Relaxed point defects in Mg2GeO4 (Pnma)

Each is one defect in a periodic cell, named by the atoms that it adds and removes. Nearby atoms may have rearranged, and its site needn't be the most stable one. Unless it was free, the lattice is the bulk crystal's, which may come from another functional.

In in place of one Ge atom (Ge15InMg32O64, charge -1), loosely relaxed in r2SCAN:
112
Lattice="0 -6.0233 -9.8262 0 6.0233 -9.8262 10.2929 -6.0233 0" pbc="T T T"
Ge 0.982 -1.474 -17.501
Mg 5.14 -3.001 -17.185
Ge 9.316 -4.517 -16.888
O 6.106 -1.515 -16.177
O 3.363 -0.031 -16.093
O 0.629 1.507 -16.074
O 8.593 -5.903 -16.033
O 8.595 -3.128 -16.033
O 5.778 -4.522 -15.862
O 3.444 -3.143 -15.895
O 0.905 -1.507 -15.754
Ge 4.172 -4.525 -15.048
Mg 2.836 -1.509 -14.845
Mg 7.453 -4.52 -14.703
Mg 10.292 -3.014 -14.741
Mg 0.004 0.006 -14.741
Ge 6.117 -1.486 -14.431
O 9.347 -4.517 -13.716
O 6.839 -6.152 -13.582
O 6.835 -2.889 -13.583
O 4.509 -1.486 -13.617
O 1.699 -2.888 -13.456
O 9.671 -7.519 -13.408
O 1.704 -0.089 -13.442
O 4.202 -4.521 -13.3
O 4.191 1.505 -13.005
Ge 0.994 -1.492 -12.602
Mg 7.982 -7.524 -12.253
Mg 5.144 -6.036 -12.295
Mg 2.305 -4.513 -12.332
Mg 5.148 -3.008 -12.296
Mg 7.982 -1.507 -12.251
Mg 5.149 0.001 -12.224
Mg 2.33 1.514 -12.243
Ge 9.324 -4.516 -11.965
O 6.101 -7.528 -11.263
O 6.1 -1.512 -11.263
O 0.615 -4.516 -11.171
O 8.59 -9.145 -11.125
O 8.597 -5.907 -11.123
O 8.602 -3.123 -11.124
O 8.588 0.116 -11.123
O 0.63 1.507 -11.132
O 3.447 -5.916 -11.011
O 5.784 -4.521 -10.984
O 3.446 -3.128 -11.013
O 0.945 -1.501 -10.853
O 3.44 0.089 -10.887
O 5.791 1.503 -10.862
O 3.433 2.911 -10.888
O 0.944 4.515 -10.853
Ge 4.175 -4.522 -10.169
Ge 4.167 1.502 -10.09
Mg 10.284 -9.031 -9.838
Mg 2.837 -7.51 -9.836
Mg 7.454 -4.523 -9.783
Mg 2.837 -1.533 -9.837
Mg 0.008 -0.005 -9.811
Mg 7.461 1.501 -9.752
Mg 0.003 3.02 -9.812
Ge 6.135 -7.534 -9.509
Ge 6.135 -1.511 -9.509
O 9.34 -10.54 -8.813
O 9.356 -4.518 -8.806
O 4.534 -7.53 -8.7
O 6.87 -6.148 -8.678
O 6.87 -2.896 -8.678
O 4.534 -1.514 -8.699
O 6.858 -8.92 -8.648
O 1.667 -6.121 -8.579
O 1.668 -2.911 -8.581
O 6.858 -0.125 -8.648
O 9.665 -7.536 -8.502
O 9.664 -1.497 -8.501
O 1.696 -0.129 -8.504
O 1.695 3.142 -8.505
O 4.208 -4.521 -8.436
O 4.2 1.502 -8.34
Ge 0.982 -1.536 -7.676
Mg 2.346 -4.518 -7.434
Mg 5.138 -0.019 -7.36
Mg 2.31 1.507 -7.389
Mg 7.983 -7.521 -7.332
Mg 5.128 -6.003 -7.349
Mg 5.131 -3.041 -7.349
Mg 7.981 -1.512 -7.332
Ge 9.32 -4.516 -7.056
O 6.105 -1.502 -6.35
O 3.364 -2.995 -6.263
O 8.614 -5.916 -6.211
O 5.852 -4.522 -6.156
O 8.613 -3.117 -6.212
O 0.631 1.508 -6.228
O 3.444 0.117 -6.069
O 0.907 -1.505 -5.929
In 4.052 -4.529 -5.115
Mg 2.836 -1.52 -5.016
Mg 10.285 -6.023 -4.916
Mg 7.417 -4.521 -4.927
Mg 10.28 -3.007 -4.913
Ge 6.118 -1.53 -4.604
O 9.33 -4.517 -3.905
O 4.51 -1.529 -3.789
O 6.853 -6.136 -3.743
O 6.851 -2.907 -3.744
O 9.671 -7.535 -3.583
O 1.707 -2.911 -3.617
O 1.695 -0.113 -3.628
Ge 0.993 -1.51 -2.776
Mg 5.158 -3.02 -2.398
Ge 9.297 -4.515 -2.156
Mg 10.287 -6.024 -0.012

In in place of one Ge atom (Ge15InMg32O64, charge +1), loosely relaxed in r2SCAN:
112
Lattice="0 -6.0233 -9.8262 0 6.0233 -9.8262 10.2929 -6.0233 0" pbc="T T T"
Ge 0.976 -1.492 -17.508
Mg 5.156 -3.007 -17.197
Ge 9.364 -4.501 -16.887
O 3.212 -0.235 -16.212
O 0.699 1.499 -16.062
O 8.626 -5.885 -16.045
O 8.646 -3.111 -16.032
O 5.828 -4.525 -15.886
O 3.45 -3.281 -15.945
O 0.855 -1.547 -15.756
Ge 4.234 -4.616 -15.07
Mg 2.763 -1.811 -14.93
Mg 10.242 -6.037 -14.74
Mg 7.473 -4.491 -14.707
In 3.42 0.898 -14.617
Ge 6.084 -1.433 -14.455
O 9.348 -4.504 -13.718
O 4.436 -1.381 -13.702
O 6.863 -6.135 -13.613
O 6.793 -2.831 -13.616
O 1.715 -2.869 -13.467
O 9.695 -7.508 -13.391
O 1.696 -0.014 -13.445
O 4.214 -4.503 -13.325
O 4.167 1.561 -12.985
Ge 1.02 -1.47 -12.603
Mg 5.193 -6.006 -12.3
Mg 2.319 -4.519 -12.336
Mg 5.131 -2.974 -12.315
Mg 7.991 -1.506 -12.271
Mg 7.992 -7.52 -12.235
Mg 5.194 0.082 -12.21
Mg 2.332 1.625 -12.066
Ge 9.313 -4.513 -11.966
O 6.12 -7.5 -11.255
O 6.104 -1.476 -11.311
O 0.649 -4.513 -11.158
O 8.619 -9.136 -11.106
O 8.595 -5.904 -11.116
O 8.584 -3.116 -11.14
O 8.601 0.114 -11.137
O 0.606 1.519 -11.108
O 3.455 -5.901 -11.03
O 5.792 -4.484 -11.007
O 3.45 -3.098 -11.036
O 0.981 -1.482 -10.856
O 3.456 0.136 -10.882
O 5.822 1.55 -10.873
O 3.447 2.935 -10.868
O 0.933 4.495 -10.857
Ge 4.18 -4.5 -10.212
Ge 4.212 1.534 -10.078
Mg 2.826 -7.498 -9.854
Mg 2.866 -1.49 -9.852
Mg 7.456 -4.515 -9.81
Mg 0.04 -3.003 -9.832
Mg 10.272 -3.007 -9.8
Mg 0.003 0.004 -9.811
Mg 10.262 -0.021 -9.843
Mg 7.489 1.564 -9.748
Ge 6.179 -1.468 -9.562
Ge 6.129 -7.492 -9.503
O 9.384 -10.523 -8.808
O 9.335 -4.523 -8.798
O 4.515 -7.546 -8.717
O 6.881 -2.876 -8.716
O 4.571 -1.49 -8.737
O 6.895 -0.102 -8.675
O 6.878 -8.863 -8.634
O 1.642 -6.154 -8.631
O 6.803 -6.079 -8.65
O 9.694 -7.53 -8.48
O 4.189 -4.503 -8.468
O 1.753 -2.891 -8.511
O 9.655 -1.513 -8.495
O 1.709 -0.111 -8.515
O 1.692 3.129 -8.503
O 4.236 1.493 -8.337
Ge 1.009 -1.506 -7.667
Mg 2.319 -4.625 -7.563
Mg 5.207 -2.986 -7.531
Mg 4.961 -6.041 -7.401
Mg 5.203 -0.012 -7.391
Mg 2.317 1.499 -7.417
Mg 7.977 -7.52 -7.335
Mg 8 -1.493 -7.335
Ge 9.294 -4.53 -7.053
O 6.054 -7.449 -6.374
O 6.128 -1.528 -6.374
O 8.561 -5.909 -6.187
O 8.528 -3.163 -6.191
O 0.608 1.49 -6.232
O 3.881 -3.434 -6.073
O 3.528 0.002 -6.068
O 5.209 -4.289 -6.013
O 1.038 -1.545 -5.913
Mg 0.018 -3.016 -4.907
Mg 10.242 -3.015 -4.901
Mg 0.012 -0.009 -4.918
Mg 7.51 -4.465 -4.785
Mg 2.872 -1.45 -4.84
Ge 6.136 -1.519 -4.621
O 9.369 -4.52 -3.879
O 6.801 -6.064 -3.787
O 4.549 -1.485 -3.768
O 6.878 -2.877 -3.736
O 9.676 -7.536 -3.611
O 1.738 -2.903 -3.612
O 1.709 -0.12 -3.619
Ge 0.975 -1.507 -2.769
Mg 5.162 -2.977 -2.422
Ge 9.33 -4.506 -2.129

In in place of one Ge atom (Ge15InMg32O64, charge +3, atomic moments summing to 1.8 μB), loosely relaxed in r2SCAN:
112
Lattice="0 -6.0233 -9.8262 0 6.0233 -9.8262 10.2929 -6.0233 0" pbc="T T T"
Ge 0.998 -1.531 -17.509
Mg 5.205 -3.034 -17.231
Ge 9.325 -4.518 -16.903
O 6.059 -1.438 -16.2
O 8.598 -5.902 -16.064
O 8.6 -3.132 -16.064
O 3.493 -3.151 -15.959
O 3.372 0.045 -15.991
O 0.688 1.506 -16.022
O 5.822 -4.518 -15.905
O 0.975 -1.465 -15.747
Ge 4.223 -4.518 -15.083
Mg 2.911 -1.652 -14.829
In 2.514 1.506 -14.758
Mg 10.109 -6.091 -14.738
Mg 7.437 -4.518 -14.708
Mg 0.063 -3.016 -14.744
Mg 10.111 -2.944 -14.738
Ge 6.139 -1.48 -14.452
O 9.317 -4.517 -13.707
O 6.868 -6.162 -13.62
O 6.866 -2.874 -13.621
O 4.536 -1.471 -13.625
O 1.784 -2.823 -13.458
O 9.715 -7.53 -13.405
O 1.705 0.05 -13.399
O 4.231 -4.518 -13.334
Ge 1.025 -1.465 -12.606
Mg 5.184 -6.025 -12.306
Mg 2.367 -4.518 -12.32
Mg 5.183 -3.011 -12.306
Mg 5.228 -0.039 -12.284
Mg 8.006 -7.54 -12.241
Mg 8.005 -1.495 -12.242
Ge 9.222 -4.517 -11.949
Mg 2.168 1.506 -11.91
O 6.128 -7.523 -11.281
O 6.128 -1.512 -11.281
O 8.649 -9.148 -11.123
O 8.543 -5.926 -11.11
O 0.704 -4.518 -11.142
O 8.542 -3.108 -11.11
O 8.648 0.114 -11.123
O 3.49 0.162 -11.065
O 3.491 2.85 -11.065
O 3.482 -5.912 -10.993
O 5.813 -4.518 -10.993
O 3.483 -3.122 -10.994
O 0.498 1.505 -11.049
O 5.837 1.505 -11.027
O 0.978 -1.443 -10.868
O 0.978 4.455 -10.868
Ge 4.225 -4.517 -10.174
Ge 4.269 1.506 -10.157
Mg 2.849 -7.562 -9.904
Mg 2.85 -1.473 -9.903
Mg 10.223 -6.025 -9.792
Mg 0.031 -2.982 -9.841
Mg 10.222 -3.01 -9.792
Mg 7.516 1.506 -9.809
Mg 0.031 5.994 -9.841
Mg 7.421 -4.518 -9.749
Ge 6.153 -7.531 -9.535
Ge 6.153 -1.505 -9.535
O 9.435 -10.54 -8.809
O 4.517 -7.611 -8.762
O 9.288 -4.518 -8.775
O 4.518 -1.422 -8.762
O 6.889 -8.916 -8.686
O 6.89 -0.12 -8.686
O 1.724 -6.184 -8.575
O 6.781 -6.125 -8.637
O 1.722 -2.851 -8.574
O 6.78 -2.912 -8.637
O 9.675 -7.525 -8.481
O 9.676 -1.509 -8.481
O 1.705 -0.097 -8.544
O 1.704 3.109 -8.544
O 4.237 -4.517 -8.397
O 4.251 1.506 -8.424
Mg 2.315 -4.517 -7.711
Ge 0.998 -1.479 -7.683
Mg 4.938 -6.156 -7.453
Mg 4.937 -2.878 -7.453
Mg 5.205 0.023 -7.405
Mg 2.339 1.506 -7.44
Mg 7.971 -7.494 -7.347
Mg 7.971 -1.541 -7.347
Ge 9.31 -4.517 -7.034
O 6.058 -1.574 -6.374
O 8.574 -5.893 -6.16
O 3.374 -3.057 -6.165
O 8.577 -3.14 -6.159
O 0.643 1.506 -6.246
O 3.492 0.139 -6.133
O 0.975 -1.545 -5.921
O 5.066 -4.516 -5.056
Mg 2.911 -1.361 -5.002
Mg 0.062 0.005 -4.918
Mg 7.643 -4.517 -4.72
Ge 6.14 -1.531 -4.625
O 9.473 -4.518 -3.866
O 6.89 -6.128 -3.764
O 4.492 -4.518 -3.801
O 6.889 -2.908 -3.764
O 4.536 -1.54 -3.798
O 9.715 -7.528 -3.579
O 1.705 -3.063 -3.573
O 1.784 -0.189 -3.632
Ge 1.025 -1.547 -2.78
Mg 5.228 -2.973 -2.457
Ge 9.393 -4.518 -2.118

In in place of one Ge atom (Ge15InMg32O64, atomic moments summing to 0.9 μB), loosely relaxed in r2SCAN:
112
Lattice="0 -6.0233 -9.8262 0 6.0233 -9.8262 10.2929 -6.0233 0" pbc="T T T"
Ge 0.974 -1.499 -17.504
Mg 5.148 -3.006 -17.189
Ge 9.329 -4.518 -16.887
O 6.093 -1.499 -16.179
O 3.382 -0.034 -16.081
O 0.652 1.505 -16.073
O 8.606 -5.905 -16.035
O 8.608 -3.128 -16.035
O 5.787 -4.521 -15.865
O 3.449 -3.141 -15.897
O 0.923 -1.508 -15.754
Ge 4.183 -4.522 -15.049
Mg 2.83 -1.555 -14.81
Mg 7.46 -4.519 -14.703
Mg 0.003 0.003 -14.738
Mg 0.002 3.008 -14.738
Ge 6.12 -1.491 -14.43
O 9.35 -4.518 -13.72
O 6.841 -6.152 -13.585
O 6.839 -2.888 -13.585
O 4.509 -1.477 -13.621
O 1.701 -2.891 -13.454
O 9.677 -7.518 -13.41
O 1.72 -0.094 -13.447
O 4.205 -4.52 -13.301
O 4.195 1.506 -13
Ge 0.996 -1.493 -12.599
Mg 7.988 -7.524 -12.25
Mg 5.148 -6.032 -12.293
Mg 2.306 -4.517 -12.33
Mg 5.149 -3.008 -12.294
Mg 7.988 -1.51 -12.25
Mg 5.157 -0.002 -12.215
Mg 2.323 1.508 -12.217
Ge 9.316 -4.517 -11.969
O 6.106 -7.524 -11.266
O 6.105 -1.513 -11.267
O 0.622 -4.518 -11.163
O 8.592 -9.146 -11.123
O 8.594 -5.908 -11.124
O 8.596 -3.125 -11.125
O 8.59 0.112 -11.122
O 0.622 1.505 -11.135
O 3.446 -5.915 -11.008
O 5.781 -4.52 -10.979
O 3.446 -3.124 -11.009
O 0.947 -1.499 -10.851
O 3.44 0.096 -10.894
O 5.794 1.505 -10.864
O 3.438 2.909 -10.894
O 0.947 4.51 -10.851
Ge 4.172 -4.52 -10.171
Ge 4.171 1.503 -10.087
Mg 10.284 -9.028 -9.841
Mg 2.838 -7.52 -9.845
Mg 7.456 -4.52 -9.795
Mg 2.838 -1.52 -9.845
Mg 0.002 -0.001 -9.819
Mg 10.285 -0.007 -9.841
Mg 7.469 1.503 -9.754
Mg 0 3.013 -9.819
Ge 6.141 -7.536 -9.515
Ge 6.14 -1.504 -9.516
O 9.358 -10.542 -8.81
O 9.347 -4.518 -8.807
O 4.535 -7.537 -8.709
O 6.86 -6.139 -8.675
O 6.858 -2.901 -8.676
O 4.534 -1.502 -8.708
O 6.867 -8.914 -8.647
O 1.683 -6.143 -8.561
O 1.683 -2.892 -8.561
O 6.867 -0.126 -8.647
O 9.662 -7.531 -8.502
O 9.662 -1.504 -8.502
O 1.693 -0.114 -8.51
O 1.692 3.127 -8.509
O 4.193 -4.521 -8.429
O 4.205 1.504 -8.34
Ge 0.974 -1.511 -7.678
Mg 2.317 -4.518 -7.489
Mg 5.127 -6.027 -7.403
Mg 5.128 -3.014 -7.402
Mg 5.146 -0.011 -7.364
Mg 2.313 1.506 -7.39
Mg 7.979 -7.532 -7.336
Mg 7.979 -1.502 -7.336
Ge 9.311 -4.517 -7.06
O 6.092 -1.516 -6.353
O 3.385 -2.989 -6.252
O 8.578 -5.906 -6.21
O 5.791 -4.52 -6.163
O 8.579 -3.128 -6.21
O 0.617 1.505 -6.228
O 3.449 0.122 -6.071
O 0.925 -1.506 -5.929
In 3.964 -4.526 -5.074
Mg 2.832 -1.466 -4.982
Mg 10.282 -6.025 -4.906
Mg 7.434 -4.519 -4.879
Mg 10.278 -3.011 -4.905
Ge 6.119 -1.524 -4.604
O 9.338 -4.519 -3.897
O 6.842 -6.127 -3.751
O 6.84 -2.913 -3.753
O 4.509 -1.535 -3.793
O 9.676 -7.54 -3.584
O 1.72 -2.915 -3.622
O 1.701 -0.119 -3.627
Ge 0.996 -1.517 -2.773
Mg 5.161 -3.013 -2.389
Ge 9.303 -4.518 -2.147

In in place of one Ge atom (Ge15InMg32O64, charge +2, atomic moments summing to 0.9 μB), loosely relaxed in r2SCAN:
112
Lattice="0 -6.0233 -9.8262 0 6.0233 -9.8262 10.2929 -6.0233 0" pbc="T T T"
Ge 0.998 -1.504 -17.509
Mg 5.188 -3.028 -17.227
Ge 9.329 -4.518 -16.896
O 6.063 -1.45 -16.189
O 8.595 -5.902 -16.053
O 8.597 -3.132 -16.053
O 3.484 -3.154 -15.959
O 3.292 0.006 -16.047
O 0.67 1.506 -16.021
O 5.812 -4.518 -15.91
O 0.926 -1.492 -15.753
Ge 4.215 -4.517 -15.081
Mg 2.894 -1.616 -14.874
Mg 10.166 -6.059 -14.747
Mg 7.444 -4.518 -14.717
Mg 0.026 -3.007 -14.742
Mg 10.166 -2.975 -14.748
Ge 6.151 -1.503 -14.441
O 9.321 -4.517 -13.697
O 6.843 -6.123 -13.606
O 6.841 -2.912 -13.607
O 4.538 -1.454 -13.63
O 1.783 -2.82 -13.468
O 9.724 -7.499 -13.401
O 1.733 0.057 -13.415
O 4.216 -4.518 -13.332
Ge 1.042 -1.451 -12.618
Mg 5.168 -6.022 -12.299
Mg 2.355 -4.517 -12.327
Mg 5.168 -3.013 -12.3
Mg 5.265 -0.039 -12.29
Mg 8.011 -7.529 -12.234
Mg 8.011 -1.506 -12.234
Ge 9.219 -4.518 -11.944
Mg 2.154 1.505 -11.933
O 6.118 -7.509 -11.262
O 6.118 -1.527 -11.262
O 0.69 -4.518 -11.156
O 8.641 -9.148 -11.118
O 8.538 -5.922 -11.097
O 8.538 -3.113 -11.097
O 8.64 0.113 -11.117
O 3.494 0.162 -11.083
O 3.495 2.849 -11.083
O 3.473 -5.911 -10.996
O 5.8 -4.518 -10.979
O 3.474 -3.124 -10.995
O 0.497 1.505 -11.045
O 5.84 1.505 -11.03
O 0.979 -1.437 -10.877
O 0.978 4.448 -10.877
Ge 4.208 -4.518 -10.16
Ge 4.266 1.505 -10.168
Mg 2.839 -7.55 -9.897
Mg 2.839 -1.485 -9.896
Mg 10.225 -6.028 -9.783
Mg 0.022 -2.987 -9.845
Mg 10.224 -3.007 -9.783
Mg 7.507 1.505 -9.792
Mg 7.413 -4.518 -9.735
Ge 6.134 -7.512 -9.515
Ge 6.134 -1.523 -9.515
O 9.405 -10.541 -8.808
O 9.289 -4.518 -8.769
O 6.867 -8.911 -8.682
O 4.503 -7.594 -8.745
O 4.503 -1.44 -8.745
O 6.869 -0.124 -8.683
O 1.689 -6.16 -8.604
O 6.782 -6.119 -8.619
O 1.687 -2.876 -8.604
O 6.78 -2.918 -8.618
O 9.669 -7.526 -8.485
O 9.669 -1.509 -8.484
O 1.705 -0.112 -8.539
O 1.704 3.124 -8.539
O 4.231 -4.517 -8.393
O 4.24 1.506 -8.434
Ge 0.998 -1.507 -7.683
Mg 2.308 -4.518 -7.648
Mg 4.899 -6.14 -7.384
Mg 4.898 -2.894 -7.383
Mg 5.188 0.017 -7.402
Mg 2.32 1.506 -7.432
Mg 7.97 -7.499 -7.34
Mg 7.97 -1.535 -7.34
Ge 9.292 -4.518 -7.025
O 6.063 -1.561 -6.362
O 8.552 -5.893 -6.157
O 8.553 -3.142 -6.158
O 3.29 -3.017 -6.22
O 0.623 1.506 -6.238
O 3.482 0.144 -6.133
O 0.926 -1.518 -5.927
O 5.43 -4.517 -5.158
In 2.734 -4.517 -4.952
Mg 2.894 -1.394 -5.048
Mg 0.026 -0.004 -4.915
Mg 7.568 -4.518 -4.713
Ge 6.152 -1.508 -4.615
O 4.717 -4.518 -3.944
O 9.439 -4.517 -3.869
O 4.539 -1.556 -3.804
O 6.952 -6.198 -3.72
O 6.952 -2.837 -3.72
O 9.725 -7.559 -3.575
O 1.731 -3.07 -3.589
O 1.783 -0.192 -3.641
Ge 1.042 -1.56 -2.791
Mg 5.265 -2.973 -2.464
Ge 9.375 -4.518 -2.121
Mg 0.023 -0.025 -0.019
